Relaxed surfaces of Rb3Rh2I9 (P63/mmc)

Miller indices refer to the conventional cell with roughly a = 8.0 Å, c = 19.4 Å. A slab's termination, or an adsorbate's site, needn't be the most stable one. Unless it was free, the lattice is the bulk crystal's, which may come from another functional.

A (11-22) slab (54 I, 18 Rb and 12 Rh atoms), relaxed in r2SCAN+rVV10:
84
Lattice="13.5168 0 0 0 21.3737 0 0 0 29.0136" pbc="T T F"
I 1.235 0.813 7.938
I 5.523 11.5 7.938
Rb 4.244 8.225 8.867
Rb 2.514 18.912 8.867
I 3.314 3.889 9.091
I 3.445 14.576 9.091
I 4.567 0.301 9.748
I 2.192 10.988 9.748
Rh 2.307 1.634 10.222
I 1.093 6.903 10.19
Rh 4.451 12.321 10.222
I 5.665 17.589 10.19
I 0.192 3.217 10.807
I 6.566 13.903 10.807
Rb 6.605 3.041 11.078
Rb 0.153 13.728 11.078
Rh 2.266 4.831 11.395
Rh 4.493 15.518 11.395
I 5.5 10.277 11.557
I 1.258 20.963 11.557
I 12.38 10.098 11.674
I 7.895 20.785 11.674
I 4.495 6.23 11.916
I 2.263 16.917 11.916
Rb 11.453 6.646 12.453
Rb 8.822 17.333 12.453
I 3.311 2.626 12.572
I 3.447 13.313 12.572
I 10.094 2.373 12.778
I 10.181 13.06 12.778
Rb 2.259 9.076 13.178
Rb 4.5 19.763 13.178
I 9.066 9.459 13.406
I 11.209 20.146 13.406
I 7.962 5.415 13.703
I 1.225 5.561 13.745
I 12.314 16.102 13.703
I 5.534 16.248 13.745
Rh 9.036 0.18 13.954
Rh 11.239 10.867 13.954
Rb 0.027 1.782 14.507
I 6.892 1.782 14.507
Rb 6.731 12.469 14.507
I 13.384 12.469 14.507
Rh 9.036 3.383 15.06
Rh 11.239 14.07 15.06
I 5.534 8.689 15.268
I 12.314 8.836 15.31
I 1.225 19.376 15.268
I 7.962 19.522 15.31
I 11.209 4.791 15.607
I 9.066 15.478 15.607
Rb 4.5 5.174 15.836
Rb 2.259 15.861 15.836
I 10.094 1.19 16.236
I 10.181 11.877 16.236
I 3.311 0.937 16.441
I 3.447 11.624 16.441
Rb 8.822 7.605 16.56
Rb 11.453 18.291 16.56
I 2.263 8.021 17.098
I 4.495 18.707 17.098
I 7.895 4.152 17.339
I 12.38 14.839 17.339
I 1.258 3.974 17.456
I 5.5 14.661 17.456
Rh 4.493 9.419 17.618
Rh 2.266 20.106 17.618
Rb 6.605 0.522 17.936
Rb 0.153 11.209 17.936
I 0.192 0.347 18.207
I 6.566 11.034 18.207
Rh 2.307 1.929 18.791
I 5.665 7.348 18.824
Rh 4.451 12.616 18.791
I 1.093 18.034 18.824
I 4.567 3.262 19.266
I 2.192 13.949 19.266
I 3.445 10.361 19.923
I 3.314 21.048 19.923
Rb 2.514 6.025 20.147
Rb 4.244 16.712 20.147
I 1.235 2.751 21.076
I 5.523 13.437 21.076

A (10-11) slab (36 I, 12 Rb and 8 Rh atoms), relaxed in r2SCAN+rVV10 with the first 22 atoms held:
56
Lattice="7.8039 0 0 3.902 21.0145 0 0 0 29.5514" pbc="T T F"
Rh 3.902 15.004 12.652
I 7.804 2.583 13.041
I 1.891 5.927 13.101
I 5.913 5.927 13.101
Rb 7.804 9.193 13.057
I 5.729 13.067 13.108
I 9.878 13.067 13.108
Rb 3.902 2.537 13.176
I 3.902 9.687 13.152
Rb 3.902 19.338 14.124
I 7.804 19.787 14.349
I 3.902 15.721 15.202
Rb 7.804 16.171 15.427
I 2.075 1.427 16.443
I 5.729 1.427 16.443
I 3.902 4.807 16.399
I 1.891 8.567 16.45
I 5.913 8.567 16.45
Rb 3.902 11.957 16.376
Rb 7.804 5.301 16.494
I 7.804 11.911 16.511
Rh 7.804 20.504 16.899
I 7.804 0.8 7.96
Rb 3.902 18.526 9.397
I 7.804 6.988 9.948
I 1.805 3.564 10.012
I 5.999 3.564 10.012
I 2.007 10.682 10.043
I 5.797 10.682 10.043
I 3.902 14.091 10.064
Rb 7.804 13.871 10.242
Rb 3.902 7.331 10.317
Rh 7.804 1.605 10.494
I 5.82 20.899 11.152
I 9.788 20.899 11.152
Rh 7.804 4.854 11.545
Rh 3.902 11.782 11.535
I 5.819 16.765 12.076
I 9.789 16.765 12.076
I 5.887 18.743 17.475
I 9.721 18.743 17.475
Rh 3.902 2.712 18.016
Rh 7.804 9.64 18.006
I 5.886 14.61 18.399
I 9.722 14.61 18.399
Rh 7.804 12.889 19.058
Rb 3.902 7.163 19.235
Rb 7.804 0.623 19.309
I 3.902 0.403 19.488
I 2.007 3.812 19.508
I 5.797 3.812 19.508
I 5.999 10.93 19.54
I 9.609 10.93 19.54
I 7.804 7.506 19.604
Rb 7.804 16.982 20.154
I 7.804 13.694 21.591

A (11-21) slab (54 I, 18 Rb and 12 Rh atoms), relaxed in r2SCAN+rVV10 with the first 44 atoms held:
84
Lattice="13.5168 0 0 6.7584 20.277 0 0 0 30.411" pbc="T T F"
Rb 6.758 4.131 12.334
I 13.659 4.131 12.334
I 10.209 14.245 12.455
Rh 2.253 5.787 12.658
I 4.437 7.258 12.947
I 19.114 17.408 12.888
Rb 11.264 7.746 13.043
I 12.356 17.385 13.005
Rb 15.77 10.278 13.539
I 1.161 0.64 13.577
I 9.08 10.767 13.635
I 7.919 0.617 13.694
Rh 11.264 12.238 13.923
I 3.308 3.779 14.127
Rb 6.758 13.894 14.248
I 13.374 13.894 14.248
I 10.066 3.731 14.369
Rh 11.264 15.55 14.573
I 14.678 6.894 14.803
I 7.919 6.871 14.92
I 9.08 17.021 14.861
Rb 15.77 17.51 14.957
I 11.195 0.253 15.55
I 12.356 10.403 15.491
Rb 11.264 20.041 15.454
I 5.598 10.38 15.608
Rh 9.011 1.724 15.838
I 10.209 13.542 16.042
I 6.901 3.38 16.163
Rb 13.517 3.38 16.163
I 16.967 13.495 16.284
Rh 9.011 5.036 16.488
I 12.356 16.657 16.717
I 11.195 6.507 16.776
I 5.598 16.634 16.834
Rb 4.506 6.996 16.872
Rb 9.011 9.527 17.368
I 14.678 20.166 17.406
I 15.838 10.016 17.464
I 7.919 20.143 17.523
Rh 4.506 11.487 17.753
I 10.066 3.028 17.956
I 6.616 13.143 18.077
Rb 13.517 13.143 18.077
I 5.494 11.765 7.942
I 17 15.015 8.593
I 19.21 18.154 9.144
Rb 4.187 8.73 9.474
I 15.685 11.616 9.816
I 1.107 1.332 9.86
Rh 4.449 12.975 10.06
I 6.582 14.612 10.366
I 3.306 4.483 10.516
Rb 13.742 14.655 10.627
Rh 18.041 16.331 10.688
I 15.837 17.837 10.973
I 14.606 7.631 11.104
Rb 8.832 18.292 11.265
Rb 11.433 0.358 11.718
I 4.452 0.983 11.696
I 5.491 11.159 11.721
I 12.355 11.125 11.775
Rh 2.25 2.455 11.976
I 16.98 14.347 12.223
I 3.295 2.927 18.188
Rh 18.026 14.819 18.435
I 7.92 6.149 18.636
I 14.784 6.115 18.69
I 15.823 16.29 18.715
Rb 8.842 16.916 18.693
Rb 18.202 19.259 19.146
I 5.669 9.643 19.307
I 11.197 19.713 19.438
Rh 2.234 0.942 19.723
Rb 6.533 2.618 19.784
I 16.969 12.79 19.895
I 13.693 2.661 20.045
Rh 2.309 4.299 20.351
I 4.59 5.658 20.595
I 5.652 15.942 20.551
Rb 16.088 8.543 20.937
I 7.824 19.397 21.267
I 3.275 2.258 21.818
I 14.781 5.509 22.469

A (0001) slab (18 I, 6 Rb and 4 Rh atoms), relaxed in r2SCAN+rVV10:
28
Lattice="7.8039 0 0 -3.902 6.7584 0 0 0 33.2183" pbc="T T F"
I 0 2.318 8.414
Rb 3.902 2.253 8.383
I -1.895 5.6 8.414
I 1.895 5.6 8.414
Rh 0 4.506 9.903
Rb 0 0 11.579
I -1.837 3.445 11.623
I 1.837 3.445 11.623
I 0 6.627 11.623
Rh 0 4.506 13.326
I 0 2.322 14.824
I -1.891 5.597 14.824
I 1.891 5.597 14.824
Rb 3.902 2.253 15.303
Rb 0 4.506 17.915
I 2.011 1.161 18.394
I 5.793 1.161 18.394
I 3.902 4.436 18.394
Rh 3.902 2.253 19.893
Rb 0 0 21.64
I 3.902 0.131 21.595
I 2.065 3.314 21.595
I 5.739 3.314 21.595
Rh 3.902 2.253 23.315
I 2.007 1.159 24.804
I 5.797 1.159 24.804
I 3.902 4.441 24.804
Rb 0 4.506 24.835
